Relaxed structures: Cmcm BaZnOS(010) on P4/nmm PrOCl(001)

2 cells of BaZnOS(010) on 3 of PrOCl(001), with [100] along [100]; the film is strained by +3.5% and +0.1% in the plane and −1.7% along its normal. The learned potential PET-MAD placed the film on the substrate, for up to three pairs of terminations. DFT then relaxed up to 6 Å on each side of the interface, with the rest of the substrate held and the rest of the film rigid, and the same atoms of each slab alone.

The interface (12 Ba, 18 Cl, 30 O, 18 Pr, 12 S and 12 Zn atoms), relaxed in r2SCAN+rVV10:
102
Lattice="4.0679 0 0 0 12.2037 0 0 0 51.84" pbc="T T F"
Cl 2.034 0.002 6.8
Cl 2.034 4.07 6.8
Cl 2.034 8.137 6.8
Pr 0.004 2.033 8.223
Pr 0.004 6.101 8.223
Pr 0.004 10.168 8.223
O 0.006 0.001 9.453
O 2.038 2.034 9.45
O 0.006 4.069 9.453
O 2.038 6.102 9.45
O 0.006 8.137 9.453
O 2.038 10.17 9.45
Pr 2.035 0.001 10.674
Pr 2.035 4.069 10.674
Pr 2.035 8.137 10.674
Cl 0 2.034 12.047
Cl 0 6.102 12.047
Cl 0 10.17 12.047
Cl 2.034 0 13.795
Cl 2.034 4.068 13.795
Cl 2.034 8.136 13.795
Pr 0 2.034 15.124
Pr 0 6.102 15.124
Pr 0 10.17 15.124
O 0 0 16.323
O 2.034 2.034 16.323
O 0 4.068 16.323
O 2.034 6.102 16.323
O 0 8.136 16.323
O 2.034 10.17 16.323
Pr 2.034 0 17.522
Pr 2.034 4.068 17.522
Pr 2.034 8.136 17.522
Cl 0 2.034 18.851
Cl 0 6.102 18.851
Cl 0 10.17 18.851
Cl 2.034 0 20.599
Cl 2.034 4.068 20.599
Cl 2.034 8.136 20.599
Pr 0 10.166 21.839
Pr 0 2.072 21.996
Pr 0 6.069 22.003
O 0 0.032 23.041
O 2.034 10.166 22.983
O 0 8.105 23.056
O 2.034 2.07 23.246
O 2.034 6.071 23.25
O 0 4.068 23.355
Pr 2.034 8.218 24.283
Pr 2.034 12.123 24.265
Pr 2.034 4.07 24.498
Cl 0 10.176 25.318
Cl 0 1.424 26.04
Cl 0 6.654 26.032
S 2.034 4.018 27.539
S 2.034 10.091 27.746
Ba 2.034 0.95 28.705
Zn 0 4.006 28.695
Ba 2.034 7.058 28.719
Zn 0 10.098 28.803
O 0 2.472 29.961
O 4.067 5.524 29.98
O 0 8.538 30.049
O 0 11.665 30.04
Zn 0 0.975 31.268
Ba 2.035 4.003 31.324
Zn 0 7.026 31.28
Ba 2.034 10.104 31.339
S 2.034 0.983 32.436
S 2.034 7.022 32.445
S 0 4.003 33.883
S 0 10.105 33.883
Ba 0 0.951 34.974
Ba 0 7.053 34.974
Zn 2.034 4.002 35.065
Zn 2.034 10.104 35.065
O 2.032 2.473 36.309
O 2.036 5.522 36.32
O 2.032 8.575 36.309
O 2.036 11.624 36.32
Zn 2.034 0.951 37.561
Zn 2.034 7.053 37.561
Ba 0 4.002 37.651
Ba 0 10.104 37.651
S 0 0.952 38.743
S 0 7.054 38.743
S 2.034 4.003 40.194
S 2.034 10.105 40.194
Ba 2.038 0.954 41.314
Zn 0 4.003 41.339
Ba 2.038 7.056 41.314
Zn 0 10.104 41.339
O 4.062 2.505 42.615
O 4.067 5.49 42.626
O 4.062 8.606 42.615
O 4.067 11.592 42.626
Zn 4.065 0.95 43.89
Ba 2.036 4.001 43.86
Zn 4.065 7.052 43.89
Ba 2.036 10.103 43.86
S 2.033 0.954 44.997
S 2.033 7.056 44.997

The strained slab of Cmcm BaZnOS(010) alone (12 Ba, 12 O, 12 S and 12 Zn atoms), relaxed in r2SCAN+rVV10:
48
Lattice="4.0679 0 0 0 12.2037 0 0 0 30.72" pbc="T T F"
S 2.033 4.002 6.682
S 2.033 10.104 6.682
Ba 2.034 0.951 7.81
Zn 4.067 4 7.778
Ba 2.034 7.053 7.81
Zn 4.067 10.102 7.778
O 4.067 2.436 9.049
O 4.067 8.538 9.049
O 4.067 5.559 9.056
O 4.067 11.661 9.056
Zn 0 0.949 10.339
Zn 0 7.051 10.339
Ba 2.034 4.002 10.358
Ba 2.034 10.104 10.358
S 2.034 0.951 11.489
S 2.034 7.053 11.489
S 0 4.002 12.921
S 0 10.104 12.921
Ba 0 0.95 14.011
Ba 0 7.052 14.011
Zn 2.034 4.001 14.102
Zn 2.034 10.103 14.102
O 2.032 2.473 15.346
O 2.032 8.575 15.346
O 2.036 5.522 15.357
O 2.036 11.623 15.357
Zn 2.034 0.95 16.598
Zn 2.034 7.052 16.598
Ba 0 4.001 16.689
Ba 0 10.103 16.689
S 0 0.952 17.78
S 0 7.053 17.78
S 2.034 4.002 19.231
S 2.034 10.104 19.231
Ba 2.038 0.953 20.351
Zn 0 4.002 20.376
Ba 2.038 7.055 20.351
Zn 0 10.104 20.376
O 4.062 2.504 21.652
O 4.067 5.49 21.663
O 4.062 8.606 21.652
O 4.067 11.592 21.663
Zn 4.066 0.949 22.927
Ba 2.036 4.001 22.897
Zn 4.066 7.051 22.927
Ba 2.036 10.103 22.897
S 2.033 0.953 24.034
S 2.033 7.055 24.034
